Relaxed crystal structures

FeTaSe3 (P21/m), relaxed in r2SCAN+rVV10:
{"group": "P2_1/m", "cell": {"a": 6.998, "b": 3.51, "c": 9.862, "beta": 115.47}, "sites": [["Fe", "2e", 0.04, 0.25, 0.4051], ["Ta", "2e", 0.9627, 0.25, 0.812], ["Se", "2e", 0.2211, 0.25, 0.6794], ["Se", "2e", 0.3206, 0.25, 0.3326], ["Se", "2e", 0.7788, 0.25, 0.0001]]}

Ta3VSe6 (P6322), relaxed in r2SCAN+rVV10:
{"group": "P6_322", "cell": {"a": 5.992, "c": 12.765}, "sites": [["Ta", "2a", 0, 0, 0], ["Ta", "4f", "1/3", "2/3", 0.0004], ["V", "2c", "1/3", "2/3", 0.25], ["Se", "12i", 0.0044, 0.3331, 0.87]]}

Ta2VSe6 (C2/m), relaxed in r2SCAN+rVV10:
{"group": "C2/m", "cell": {"a": 16.34, "b": 3.529, "c": 7.545, "beta": 108.63}, "sites": [["Ta", "4i", 0.3499, 0, 0.6862], ["V", "2a", 0, 0, 0], ["Se", "4i", 0.1649, 0, 0.0792], ["Se", "4i", 0.1719, 0, 0.577], ["Se", "4i", 0.5059, 0, 0.7521]]}

TaSe2 (P-3m1), relaxed in r2SCAN+rVV10:
{"group": "P-3m1", "cell": {"a": 3.485, "c": 6.306}, "sites": [["Ta", "1a", 0, 0, 0], ["Se", "2d", "1/3", "2/3", 0.2592]]}

AlTa2Se6 (C2/m), relaxed in r2SCAN+rVV10:
{"group": "C2/m", "cell": {"a": 16.267, "b": 3.535, "c": 7.574, "beta": 106.62}, "sites": [["Ta", "4i", 0.3338, 0, 0.6618], ["Al", "2a", 0, 0, 0], ["Se", "4i", 0.1674, 0, 0.09], ["Se", "4i", 0.1662, 0, 0.5886], ["Se", "4i", 0.4969, 0, 0.7599]]}

MnTa3Se8 (Imm2), relaxed in r2SCAN+rVV10:
{"group": "Imm2", "cell": {"a": 3.446, "b": 25.533, "c": 5.936}, "sites": [["Mn", "2a", 0, 0, 0], ["Ta", "2b", 0, 0.5, 0.0188], ["Ta", "4d", 0, 0.2502, 0.0152], ["Se", "4d", 0, 0.0628, 0.3367], ["Se", "4d", 0, 0.1843, 0.6816], ["Se", "4d", 0, 0.315, 0.6811], ["Se", "4d", 0, 0.438, 0.3557]]}

MnTa3Se8 (P-3m1), relaxed in r2SCAN+rVV10:
{"group": "P-3m1", "cell": {"a": 7.114, "c": 6.186}, "sites": [["Mn", "1a", 0, 0, 0], ["Ta", "3e", 0.5, 0, 0], ["Se", "6i", 0.167, 0.833, 0.2516], ["Se", "2d", "1/3", "2/3", 0.7405]]}

Ta2VSe6 (P-31m), relaxed in r2SCAN+rVV10:
{"group": "P-31m", "cell": {"a": 6.114, "c": 6.182}, "sites": [["V", "1a", 0, 0, 0], ["Ta", "2c", "1/3", "2/3", 0], ["Se", "6k", 0.3331, 0, 0.2547]]}
